Relaxed structures: AgIn with Zn on 5 of 10 Ag sites

The cell and atoms relaxed within their starting symmetry. The learned potential PET-MAD chose the sites of any additives.

The crystal (Ag5In10Zn5), relaxed in r2SCAN:
20
Lattice="6.8792 0.4141 -0.9358 -2.4691 7.5318 -0.8485 -2.3531 -2.0482 8.6493" pbc="T T T"
Ag 6.488 0.737 -0.34
Zn 2.193 0.349 -0.208
In 2.048 7.032 0.715
In -1.153 5.825 0.823
Ag -1.243 2.99 1.352
Zn 3.61 4.865 1.473
In 3.014 2.183 1.851
Zn 1.069 4.435 2.02
In 0.229 0.893 3.31
Ag 2.72 -0.641 3.903
In -1.147 3.461 4.154
Zn 2.368 2.094 4.655
In -2.69 6.156 4.665
In 1.776 4.877 4.768
Ag -2.016 0.835 5.197
Zn -0.548 4.939 6.461
In 2.369 0.078 6.618
Ag -2.6 3.198 6.752
In 0.9 2.646 7.183
In -1.434 0.795 8.09
